Relaxed structures: amorphous SiO2/HfO2 with an oxide layer of 75% Sn and 25% Dy

Each slab has the added oxide between SiO2 below and HfO2 above. Learned potentials melted, quenched and relaxed it. DFT then relaxed only its middle, for up to 12 steps.

A slab (Dy2Hf24O111Si24Sn6), relaxed in r2SCAN:
167
Lattice="10.5 0 0 0 10.5 0 0 0 30" pbc="T T F"
O 1.498 8.148 5.487
O 4.139 8.991 5.617
O 9.318 9.075 5.589
O 3.448 6.298 5.907
O 6.758 9.815 5.856
Si 2.994 7.885 6.09
Si 0.307 8.926 6.278
O 0.81 10.486 6.381
Si 5.265 9.789 6.543
Si 8.231 9.89 6.515
O 5.073 0.924 6.717
O 8.931 0.849 6.907
O 4.364 3.748 6.948
O 0.397 2.699 7.159
Si 3.603 5.219 7.168
Si 0.012 1.104 7.27
Si 4.455 2.186 7.554
O 2.082 4.79 7.598
O 2.825 8.132 7.698
O 10.45 8.149 7.696
O 2.952 1.601 7.753
O 5.263 8.869 7.92
O 8.076 9.159 7.948
Si 1.056 3.74 8.268
O 4.382 6.175 8.275
O 8.307 6.559 8.367
Si 9.045 8.014 8.526
Si 4.171 7.804 8.556
O 0.596 0.721 8.768
O 5.297 2.321 8.953
Si 2.056 1.378 9.086
O 6.665 4.502 9.068
O 10.365 4.466 9.074
O 1.811 2.93 9.483
Si 7.571 5.749 9.586
Si 6.015 3.312 9.977
O 2.973 0.546 10.098
O 3.902 8.08 10.116
O 9.199 8.359 10.09
O 6.579 6.678 10.485
Si 10.156 4.767 10.643
O 8.607 5.204 10.725
O 7.094 2.479 10.865
O 4.873 3.912 10.965
O 0.541 5.982 11.236
O 10.428 3.397 11.436
O 8.986 0.733 11.647
Si 3.007 0.637 11.714
Si 3.756 8.152 11.726
Sn 9.22 9.304 11.845
O 1.541 1.245 12.078
Si 7.713 1.643 12.118
Si 6.562 6.995 12.07
O 0.508 8.573 12.083
Si 4.031 3.37 12.249
O 2.458 3.734 12.188
O 3.395 9.661 12.222
O 4.1 1.719 12.267
Si 1.017 7.068 12.343
O 2.633 7.139 12.313
Si 1.118 2.805 12.367
O 5.144 7.665 12.375
O 7.809 7.991 12.457
O 6.674 0.558 12.747
O 6.927 5.837 13.181
O 8.023 2.746 13.318
O 4.705 4.038 13.545
O 0.587 2.89 13.837
O 0.412 6.598 13.811
Sn 6.546 4.016 14.22
Dy 8.771 6.947 14.246
O 9.233 9.183 14.178
Sn 6.161 0.508 14.637
O 5.268 9.236 14.593
O 8.38 4.665 14.955
Sn 9.631 2.985 15.099
O 6.07 2.352 15.304
O 9.807 1.06 15.38
Si 9.097 10.128 15.533
O 3.545 7.449 15.901
O 7.517 10.327 15.855
O 0.551 4.213 15.962
Dy 1.234 6.332 15.954
Si 4.635 8.71 15.986
O 6.196 5.205 16.118
O 9.408 6.605 16.428
O 4.032 10.149 16.51
O 2.751 1.962 16.67
O 2.796 4.975 16.774
O 9.709 9.308 16.79
Hf 8.078 5.18 17.025
Sn 4.525 5.891 17.02
O 5.732 7.992 16.987
O 8.917 3.301 17.053
Sn 1.639 3.396 17.399
Si 3.39 0.748 17.512
O 1.101 7.368 17.906
Hf 9.624 8.087 18.32
O 7.746 6.756 18.438
O 2.3 10.438 18.43
O 4.541 1.414 18.503
O 0.622 1.974 18.568
O 4.768 4.425 18.566
O 0.483 4.492 18.681
O 4.09 6.844 18.725
O 7.618 1.741 18.849
O 7.644 4.274 18.886
O 4.393 9.241 19.041
Hf 9.381 2.836 19.085
Hf 6.124 8.183 19.086
Hf 2.466 8.331 19.122
O 7.945 9.255 19.131
Hf 5.943 2.863 19.2
O 0.327 9.156 19.582
Hf 1.025 0.524 20.122
O 9.623 6.678 20.182
Hf 7.632 0.352 20.338
Hf 4.195 5.463 20.325
Hf 7.847 5.658 20.35
Hf 4.193 0.299 20.395
O 9.537 1.179 20.442
Hf 0.823 5.489 20.382
O 6.069 6.692 20.457
O 2.35 6.788 20.45
O 2.651 1.508 20.63
O 5.911 1.474 20.682
O 5.93 4.128 20.824
O 9.47 4.097 20.785
O 2.576 4.3 20.764
O 6.093 9.431 20.832
O 2.56 9.444 20.855
O 4.282 0.043 22.455
O 7.801 0.045 22.46
O 0.797 0.05 22.46
O 0.798 5.299 22.455
O 4.298 5.295 22.458
O 7.78 5.298 22.46
O 4.291 2.766 22.642
O 7.786 2.772 22.648
O 0.797 8.022 22.647
O 4.295 8.018 22.649
O 0.792 2.776 22.658
O 7.798 8.022 22.657
Hf 2.545 3.889 22.939
Hf 6.037 3.892 22.943
Hf 9.539 3.887 22.94
Hf 2.545 9.14 22.941
Hf 6.045 9.133 22.939
Hf 9.548 9.141 22.947
Hf 0.793 1.304 24.044
Hf 4.289 1.303 24.036
Hf 7.789 1.306 24.038
Hf 0.797 6.556 24.038
Hf 4.294 6.552 24.042
Hf 7.793 6.551 24.044
O 2.541 0.012 24.416
O 6.039 0.011 24.402
O 9.547 0.013 24.418
O 2.546 5.262 24.41
O 6.039 5.26 24.421
O 9.542 5.262 24.407
O 2.546 2.454 24.467
O 6.036 2.452 24.467
O 9.535 2.453 24.466
O 2.544 7.704 24.468
O 6.043 7.702 24.469
O 9.549 7.702 24.47

A slab (Dy2Hf24O111Si24Sn6), relaxed in r2SCAN:
167
Lattice="10.5 0 0 0 10.5 0 0 0 29" pbc="T T F"
O 9.98 6.447 5.014
O 8.835 9.25 5.035
O 8.344 1.584 5.442
O 1.002 4.284 5.36
Si 9.176 7.733 5.653
O 4.013 0.08 5.816
O 3.7 4.014 5.778
O 8.813 4.104 5.756
O 7.734 7.048 5.845
O 5.351 8.254 5.809
O 2.123 1.965 5.881
Si 10.143 5.045 5.855
Si 8.335 0.041 5.964
O 6.27 3.27 6.026
Si 2.203 3.553 6.186
O 1.362 9.98 6.24
Si 7.845 2.907 6.277
O 6.756 10.362 6.303
O 5.545 5.747 6.396
Si 5.262 9.753 6.432
Si 2.582 0.539 6.468
Si 6.294 7.138 6.526
Si 5.084 4.227 6.594
O 10.095 8.07 6.949
O 9.394 0.018 7.219
Si 0.196 9.522 7.305
O 10.331 5.324 7.457
O 1.98 3.914 7.774
O 7.871 2.614 7.892
O 4.989 9.603 8.019
O 2.798 0.661 8.068
O 6.611 7.559 8.073
O 4.756 4.007 8.164
Si 0.583 4.335 8.504
O 10.26 2.956 8.677
O 0.914 9.46 8.754
Si 6.075 8.787 8.97
Si 8.716 2.903 9.228
Si 2.054 10.455 9.401
O 7.562 9.331 9.484
Si 5.047 4.133 9.711
O 8.557 4.413 9.818
O 0.92 5.298 9.769
O 6.125 5.352 9.907
O 5.665 2.722 10.164
O 8.427 6.82 10.175
O 5.284 8.258 10.248
O 2.968 9.466 10.3
O 1.338 1.03 10.409
O 8.168 1.959 10.415
O 3.736 4.59 10.522
Si 7.574 5.454 10.553
Si 8.396 8.496 10.607
O 10.051 8.515 10.739
Sn 10.479 6.603 10.816
Si 6.7 2.01 11.205
Si 3.983 8.549 11.191
O 3.332 7.056 11.469
O 6.228 0.546 11.55
Si 0.933 1.586 11.901
O 0.793 3.209 11.876
Si 3.696 5.503 11.875
O 7.736 8.545 12.014
O 7.59 5.355 12.149
O 10.033 1.012 12.517
O 6.68 2.992 12.5
O 0.059 5.725 12.521
O 4.462 9.236 12.541
O 5.087 5.255 12.646
O 2.531 4.964 12.82
O 2.141 1.171 12.921
Si 1.016 4.438 12.941
Si 6.484 4.521 13.047
Sn 6.404 9.65 12.96
O 7.829 0.201 13.906
Si 9.343 0.65 13.985
O 6.374 8.352 14.379
O 0.732 4.009 14.451
Sn 1.822 0.305 14.621
O 6.689 4.539 14.613
O 10.423 10.021 14.579
O 2.409 9.002 14.907
O 9.413 1.852 15.065
O 5.663 1.876 16.005
O 1.598 1.504 16.141
Hf 0.096 3.133 16.108
Sn 6.972 3.292 16.123
O 8.709 7.532 16.135
Dy 0.233 8.285 16.157
Hf 6.804 8.275 16.24
O 5.187 6.9 16.346
Sn 3.584 8.167 16.339
O 8.801 3.997 16.397
O 1.979 6.895 16.365
O 5.083 9.623 16.453
O 0.467 4.532 17.639
Hf 5.402 0.705 17.689
O 6.633 4.534 17.702
O 2.761 9.539 17.668
O 7.354 9.823 17.69
Dy 8.785 5.866 17.797
O 10.446 9.881 17.836
O 7.22 1.937 18.016
O 10.43 1.987 18.014
O 3.561 4.693 18
O 3.6 1.653 18.143
O 0.099 7.173 18.112
O 6.93 7.165 18.119
Hf 1.738 0.708 18.274
Sn 5.218 5.945 18.305
Hf 1.872 5.969 18.321
O 3.612 7.254 18.299
Hf 8.819 0.649 18.453
O 5.231 9.785 19.312
Hf 3.601 3.285 19.53
O 8.799 4.44 19.487
Hf 0.07 3.428 19.565
Hf 6.999 3.355 19.585
Hf 7.026 8.57 19.606
Hf 10.493 8.556 19.614
Hf 3.474 8.762 19.637
O 1.778 4.532 19.829
O 5.324 4.567 19.847
O 1.758 2.02 19.923
O 8.771 9.811 19.886
O 1.704 9.878 19.873
O 8.812 1.966 20.048
O 5.362 2.051 19.973
O 1.771 7.29 20.016
O 8.772 7.313 20.01
O 5.336 7.328 20.09
O 0.038 3.171 21.677
O 3.537 3.169 21.68
O 7.041 3.174 21.682
O 0.043 8.42 21.689
O 3.552 8.423 21.688
O 7.047 8.425 21.692
O 0.043 0.646 21.871
O 3.543 0.647 21.877
O 7.043 0.65 21.884
O 0.043 5.899 21.875
O 3.543 5.9 21.875
O 7.043 5.901 21.882
Hf 1.792 1.764 22.162
Hf 5.292 1.765 22.168
Hf 8.794 1.765 22.165
Hf 1.794 7.016 22.17
Hf 5.295 7.017 22.174
Hf 8.794 7.019 22.175
Hf 0.041 4.429 23.26
Hf 3.539 4.429 23.261
Hf 7.041 4.43 23.266
Hf 0.045 9.683 23.267
Hf 3.544 9.681 23.269
Hf 7.045 9.683 23.273
O 1.79 3.14 23.63
O 5.29 3.14 23.635
O 8.792 3.141 23.634
O 1.796 8.391 23.639
O 5.295 8.393 23.644
O 8.795 8.392 23.647
O 1.791 0.333 23.693
O 5.291 0.333 23.697
O 8.798 0.334 23.695
O 1.792 5.579 23.691
O 5.289 5.579 23.697
O 8.794 5.58 23.695

A slab (Dy2Hf24O111Si24Sn6), relaxed in r2SCAN:
167
Lattice="10.5 0 0 0 10.5 0 0 0 29" pbc="T T F"
O 6.786 10.088 5.146
O 4.285 0.281 5.339
O 1.712 0.873 5.274
O 9.535 0.22 5.351
O 4.627 8.132 5.405
O 7.779 2.079 5.705
O 3.583 2.873 5.698
O 4.343 5.45 5.653
O 2.183 6.984 5.721
Si 5.308 9.598 5.757
Si 8.001 0.454 5.884
Si 3.167 1.306 5.907
O 9.868 6.897 6.03
Si 0.483 0.132 6.086
Si 3.774 6.914 6.117
O 8.024 4.979 6.297
O 0.832 9.074 6.359
Si 4.42 4.039 6.481
Si 0.841 7.464 6.508
Si 7.532 3.424 6.629
O 5.934 3.531 6.687
Si 8.569 6.41 6.92
O 7.524 7.674 7.162
O 5.565 9.463 7.354
O 7.997 10.326 7.413
O 0.487 0.898 7.533
O 3.092 1.121 7.512
O 3.866 6.94 7.761
Si 7.041 9.083 7.915
O 8.294 2.97 7.981
O 3.903 4.361 7.995
O 1.005 6.893 8.033
O 9.058 6.115 8.43
Si 1.804 0.98 8.477
O 0.626 4.482 8.717
Si 3.947 5.738 8.868
Si 0.051 5.98 8.941
O 1.926 2.333 9.406
O 1.93 10.128 9.351
O 6.975 9.056 9.492
Si 8.171 2.499 9.55
Si 1.671 3.866 9.774
O 5.174 6.159 9.791
O 8.163 0.901 9.894
O 2.743 5.203 9.97
O 6.836 3.18 10.152
O 9.464 3.078 10.318
O 0.083 6.444 10.515
Si 7.73 9.993 10.588
O 2.742 7.877 10.683
Si 2.677 9.521 10.672
O 4.135 10.243 10.722
O 7.538 6.328 10.918
O 8.883 9.059 11.177
O 1.118 3.982 11.294
Si 5.95 6.241 11.263
O 5.039 2.083 11.636
Si 6.177 3.264 11.647
Si 10.098 3.506 11.741
Sn 1.776 6.486 11.713
O 6.595 10.341 11.738
Si 5.058 0.478 11.832
O 5.554 4.741 11.867
Sn 9.011 7.192 11.908
O 1.832 9.986 11.951
O 5.493 7.404 12.256
O 9.337 4.82 12.376
O 0.487 7.792 12.646
O 10.174 2.339 12.805
O 7.225 2.938 12.823
Si 0.997 9.32 13.18
O 4.677 0.036 13.322
O 1.821 5.475 13.392
O 10.133 10.104 13.355
O 8.153 7.425 13.654
Dy 6.296 8.795 13.777
Sn 8.315 4.096 14.047
Sn 9.627 1.165 14.362
O 1.932 9.295 14.472
O 9.83 5.474 14.821
Si 0.985 5.583 14.848
O 8.005 10.324 14.828
Sn 3.476 -0.001 14.996
O 2.307 1.565 15.089
O 8.916 2.702 15.245
O 7.083 5.111 15.164
O 4.503 8.791 15.167
O 1.259 7.005 15.509
Hf 8.298 6.681 15.675
O 1.476 4.344 15.761
O 6.74 7.898 15.838
Dy 3.459 3.154 15.998
O 4.827 1.023 16.162
O 9.46 8.354 16.211
Si 8.76 9.824 16.186
O 10.109 0.32 16.269
Sn 5.048 8.013 16.899
Hf 1.156 8.012 17.188
O 3.162 7.497 17.441
O 7.782 10.154 17.446
O 2.09 9.898 17.534
O 5.082 3.095 17.594
O 3.147 4.85 17.61
O 8.158 5.948 17.602
O 10.333 2.771 17.682
Hf 6.053 1.148 17.833
O 2.352 2.507 17.757
O 7.473 2.76 17.815
Hf 0.907 1.055 17.92
Hf 1.086 4.347 17.961
O 0.553 6.292 18.028
O 5.416 6.445 18.071
Hf 6.431 4.618 18.188
O 5.125 9.528 18.176
O 10.131 8.439 18.773
Hf 3.575 6.144 19.1
O 9.953 0.836 19.242
Hf 8.908 2.734 19.211
Hf 9.24 6.424 19.245
Hf 3.39 9.856 19.24
O 4.657 1.168 19.273
Hf 3.733 2.989 19.268
Hf 8.63 9.704 19.324
O 10.044 4.505 19.41
O 4.926 4.585 19.64
O 2.133 0.917 19.7
O 7.424 0.954 19.697
O 7.747 7.925 19.74
O 2.228 4.483 19.763
O 7.587 4.496 19.752
O 2.586 8.014 19.757
O 8.739 2.749 21.372
O 3.488 2.753 21.375
O 8.737 6.248 21.372
O 3.488 6.252 21.374
O 8.737 9.748 21.373
O 3.488 9.75 21.375
O 0.96 2.749 21.571
O 6.21 2.748 21.569
O 6.209 6.248 21.568
O 0.96 6.251 21.569
O 6.209 9.749 21.568
O 0.96 9.751 21.57
Hf 2.072 1 21.858
Hf 7.322 0.999 21.854
Hf 2.073 4.502 21.858
Hf 7.323 4.499 21.855
Hf 2.074 8.001 21.857
Hf 7.322 7.999 21.855
Hf 4.737 2.749 22.96
Hf 9.985 2.748 22.958
Hf 4.736 6.248 22.958
Hf 9.985 6.248 22.958
Hf 4.736 9.748 22.959
Hf 9.986 9.748 22.959
O 3.439 1.002 23.333
O 8.688 1.002 23.33
O 3.439 4.505 23.334
O 8.689 4.5 23.331
O 3.439 8.002 23.333
O 8.688 8 23.33
O 0.631 0.998 23.382
O 5.881 0.999 23.381
O 0.629 4.499 23.38
O 5.881 4.498 23.38
O 0.631 7.999 23.382
O 5.882 7.998 23.378

A slab (Dy2Hf24O111Si24Sn6), relaxed in r2SCAN:
167
Lattice="10.5 0 0 0 10.5 0 0 0 29" pbc="T T F"
O 7.659 10.104 5.15
O 9.969 1.146 5.247
O 10.209 9.089 5.159
O 5.078 9.391 5.224
O 5.818 1.536 5.264
O 4.571 6.675 5.341
O 2.568 8.235 5.36
O 1.618 2.688 5.51
Si 6.171 0 5.726
O 4.926 4.071 5.711
Si 9.177 10.267 5.68
O 2.42 5.132 5.751
Si 4.148 8.184 5.814
O 7.561 3.459 5.899
Si 1.2 8.951 5.874
O 1.77 10.483 5.886
Si 0.911 1.338 6.016
Si 6.017 2.934 6.104
Si 4.015 5.354 6.129
Si 1.333 4.062 6.345
O 10.188 4.301 6.351
Si 8.727 3.839 6.988
O 0.701 8.116 7.178
O 9.097 10.41 7.32
O 6.209 0.022 7.356
O 4.386 8.223 7.437
O 0.667 1.459 7.616
O 5.759 2.565 7.674
O 4.184 5.686 7.738
O 8.077 5.046 7.85
O 1.819 3.884 7.866
O 8.884 2.545 7.962
Si 9.695 1.157 8.206
Si 5.887 1.155 8.465
Si 4.749 7.035 8.497
O 6.361 6.863 8.707
Si 0.97 7.788 8.713
O 1.657 6.283 8.867
Si 7.357 5.667 9.143
Si 2.054 4.704 9.229
O 4.707 0.363 9.275
O 10.045 7.975 9.477
O 1.998 8.759 9.471
O 6.771 1.695 9.719
O 6.521 4.444 9.736
O 9.735 1.09 9.818
O 3.453 4.045 9.868
O 4.091 7.238 9.948
O 8.349 6.235 10.277
O 0.956 4.357 10.355
Si 6.754 3.096 10.566
Si 2.935 8.141 10.647
Si 9.072 7.611 10.723
Si 4.496 0.191 10.883
O 7.953 8.73 11.111
Si 9.383 1.869 11.228
O 8.254 3.072 11.168
Si 3.832 3.151 11.212
O 3.659 1.524 11.26
O 3.604 9.424 11.308
O 5.444 3.225 11.563
O 2.133 7.227 11.737
O 5.91 10.389 11.665
O 0.194 2.547 11.927
Si 1.115 3.88 11.909
O 8.805 0.696 12.147
O 9.964 7.382 12.057
Si 6.883 9.223 12.239
O 2.693 3.639 12.256
Si 0.833 6.782 12.676
O 0.653 5.167 12.788
O 6.133 7.934 12.903
O 7.527 9.676 13.767
O 3.019 9.587 14.035
Sn 8.854 0.677 14.11
O 8.68 2.693 14.112
O 1.133 7.386 14.138
O 0.105 10.278 14.273
O 1.438 2.419 14.599
O 6.931 5.851 14.716
Hf 3.102 7.718 14.744
Sn 2.214 0.673 14.82
Sn 6.938 7.878 14.771
O 3.667 5.821 14.859
Sn 7.503 3.953 15.009
O 5.726 3.713 15.76
O 5.214 7.751 15.764
Dy 0.126 8.975 15.974
Sn 5.205 5.631 16.077
O 8.431 8.035 16.088
O 3.655 0.748 16.223
O 8.713 0.861 16.158
Dy 10.446 2.512 16.154
O 8.85 4.178 16.396
O 2.205 8.006 16.434
O 1.075 0.477 16.617
O 6.592 5.714 17.785
O 4.032 5.834 17.825
Hf 2.794 0.937 17.927
O 9.681 9.406 17.948
O 1.491 2.753 17.956
O 7.006 9.506 18.13
Hf 8.242 0.77 18.227
O 6.922 2.432 18.165
O 9.418 2.479 18.166
O 4.013 2.65 18.205
O 1.501 5.907 18.242
O 9.13 6.102 18.267
Sn 8.274 7.892 18.282
Hf 8.207 4.227 18.373
Hf 2.733 7.571 18.354
O 2.104 9.489 18.493
Hf 2.86 4.254 18.587
O 4.449 0.477 19.25
O 4.476 7.85 19.365
Hf 5.564 5.967 19.545
Hf 5.507 2.437 19.565
Hf 0.279 2.474 19.692
Hf 0.122 6.064 19.724
Hf 5.688 9.51 19.677
Hf 0.421 9.564 19.664
O 9.615 0.67 19.776
O 9.633 4.251 19.864
O 4.367 4.358 19.948
O 9.674 7.891 19.907
O 6.891 4.301 20.036
O 6.944 7.622 19.992
O 6.884 0.741 20.101
O 1.646 0.909 20.071
O 1.671 7.643 20.125
O 1.653 4.162 20.174
O 0.507 2.493 21.761
O 5.758 2.495 21.765
O 0.512 5.996 21.763
O 5.761 5.994 21.764
O 0.51 9.498 21.764
O 5.761 9.496 21.765
O 3.035 2.495 21.963
O 8.286 2.494 21.96
O 3.039 5.993 21.961
O 8.289 5.994 21.958
O 3.038 9.495 21.961
O 8.287 9.495 21.968
Hf 1.925 0.743 22.246
Hf 1.925 4.244 22.248
Hf 7.174 4.244 22.247
Hf 1.927 7.744 22.247
Hf 7.176 7.744 22.249
Hf 7.175 0.744 22.25
Hf 9.762 2.493 23.348
Hf 9.761 5.993 23.349
Hf 4.51 2.494 23.352
Hf 4.513 5.993 23.351
Hf 4.512 9.494 23.35
Hf 9.765 9.493 23.352
O 0.56 0.745 23.721
O 5.808 0.746 23.723
O 0.557 4.244 23.718
O 5.808 4.243 23.721
O 0.559 7.745 23.72
O 5.809 7.742 23.721
O 3.367 0.745 23.774
O 8.619 0.746 23.776
O 3.366 4.245 23.776
O 8.617 4.244 23.771
O 3.368 7.745 23.773
O 8.618 7.741 23.775

A slab (Dy2Hf24O111Si24Sn6), relaxed in r2SCAN:
167
Lattice="10.5 0 0 0 10.5 0 0 0 30" pbc="T T F"
O 7.376 3.233 5.305
O 6.539 0.26 5.713
Si 7.037 1.801 6.09
O 9.09 5.178 6.206
Si 7.638 4.477 6.346
O 6.461 5.6 6.259
O 8.537 1.467 6.618
O 4.227 7.091 6.719
O 10.352 9.984 6.675
O 5.668 2.308 6.83
O 6.605 8.215 6.778
O 0.634 2.072 6.899
O 10.481 7.232 6.934
Si 6.073 9.755 6.93
Si 5.798 6.813 7.088
O 4.453 9.65 7.067
Si 9.944 0.983 7.205
O 2.06 8.692 7.2
O 3.15 3.108 7.295
O 0.946 4.693 7.307
Si 10.15 5.696 7.331
Si 3.575 8.362 7.537
Si 0.469 8.68 7.451
Si 1.544 3.213 7.636
O 7.687 3.846 7.844
Si 4.573 2.698 7.956
O 6.627 10.364 8.346
O 5.784 6.479 8.696
O 9.738 0.863 8.805
O 9.519 5.755 8.824
O 4.537 1.378 8.912
O 5.279 3.87 8.871
O 0.088 8.867 9.033
O 3.736 7.984 9.126
O 1.504 2.949 9.224
Si 6.876 3.673 9.229
Si 5.978 0.838 9.477
O 6.966 2.127 9.712
Si 10.396 10.287 9.803
Si 4.804 7.028 9.877
O 1.264 0.468 10.322
O 7.541 4.734 10.271
Si 8.78 5.792 10.254
O 8.351 7.363 10.433
Si 1.447 2.083 10.617
O 3.994 5.954 10.772
O 5.748 7.903 10.832
O 5.967 0.055 10.863
O 9.32 9.906 10.945
O 2.889 2.339 11.269
Si 8.753 8.504 11.481
O 0.173 2.439 11.593
O 9.703 5.503 11.569
Si 5.975 9.21 11.728
O 1.589 6.493 11.79
Si 3.093 5.94 12.14
O 7.481 8.972 12.411
Si 0.151 6.449 12.502
O 9.868 7.931 12.538
Si 3.437 2.887 12.711
O 5.062 2.885 12.727
O 2.99 4.468 12.76
O 4.803 9.361 12.758
O 8.298 2.016 12.928
Si 9.928 2.091 13.03
O 3.712 6.983 13.191
O 10.451 0.632 13.605
O 2.66 1.98 13.795
Si 4.001 8.444 13.814
Sn 6.559 2.335 13.885
O 10.411 3.167 14.131
O 0.32 6.1 14.062
O 2.698 9.317 14.14
Dy 9.098 9.52 14.481
O 5.961 0.704 14.632
Hf 1.787 0.47 14.782
O 5.045 8.224 15.04
O 8.898 7.396 15.322
O 6.915 3.512 15.382
Si 10.09 6.313 15.5
O 0.479 9.369 15.581
O 9.481 4.892 15.986
O 7.651 9.668 15.994
Sn 0.066 3.139 16.089
O 3.433 5.66 16.108
O 3.194 0.729 16.186
Dy 5.222 10.217 16.363
O 0.587 1.259 16.549
O 6.682 6.169 16.592
O 0.534 6.758 16.744
Sn 4.719 7.021 16.701
O 1.935 3.362 16.784
Sn 7.629 7.941 16.926
Hf 7.597 4.331 17.045
O 3.36 8.526 16.98
Sn 1.447 8.579 17.108
O 9.085 2.721 17.409
O 5.83 8.454 17.635
Sn 2.842 4.827 17.783
Hf 2.721 1.476 17.976
O 1.329 10.276 18.433
O 4.471 0.501 18.476
O 4.433 5.982 18.542
O 8.719 7.93 18.54
O 6.511 3.858 18.623
O 8.681 5.245 18.617
O 8.457 0.044 18.722
Hf 9.988 1.223 18.669
O 3.703 3.224 18.75
O 1.298 7.771 18.931
O 1.209 5.04 18.95
Hf 10.144 6.6 19.223
O 1.323 2.172 19.299
O 9.574 2.779 20.087
Hf 5.078 3.868 20.189
Hf 8.02 4.069 20.244
O 6.262 8.262 20.223
O 3.462 8.371 20.234
Hf 8.222 9.28 20.233
Hf 4.832 9.98 20.194
Hf 4.763 6.915 20.313
Hf 1.343 9.295 20.332
Hf 0.848 3.725 20.402
O 10.209 0.117 20.639
O 10.005 8.053 20.648
O 6.366 5.488 20.741
O 6.634 0.134 20.803
O 2.988 0.254 20.798
O 3.425 5.337 20.813
O 9.969 5.261 20.811
O 6.546 2.84 20.867
O 1.318 4.185 22.414
O 4.812 4.186 22.413
O 8.315 4.19 22.408
O 1.312 9.437 22.411
O 4.821 9.438 22.409
O 8.311 9.438 22.411
O 1.314 1.461 22.611
O 4.817 1.462 22.605
O 8.315 1.466 22.596
O 1.317 6.711 22.607
O 4.815 6.713 22.603
O 8.314 6.714 22.604
Hf 3.064 0.349 22.894
Hf 6.567 0.346 22.893
Hf 10.062 0.349 22.895
Hf 3.066 5.596 22.899
Hf 6.564 5.598 22.894
Hf 10.065 5.6 22.894
Hf 1.315 2.934 23.998
Hf 4.817 2.931 23.996
Hf 8.315 2.933 23.99
Hf 1.315 8.183 23.994
Hf 4.816 8.182 23.994
Hf 8.314 8.183 23.995
O 3.067 1.783 24.422
O 6.569 1.782 24.419
O 10.06 1.785 24.421
O 3.064 4.224 24.372
O 6.563 4.223 24.364
O 10.063 4.226 24.366
O 3.067 7.035 24.422
O 6.563 7.032 24.421
O 10.065 7.034 24.42
O 3.065 9.476 24.363
O 6.564 9.475 24.369
O 10.06 9.476 24.366
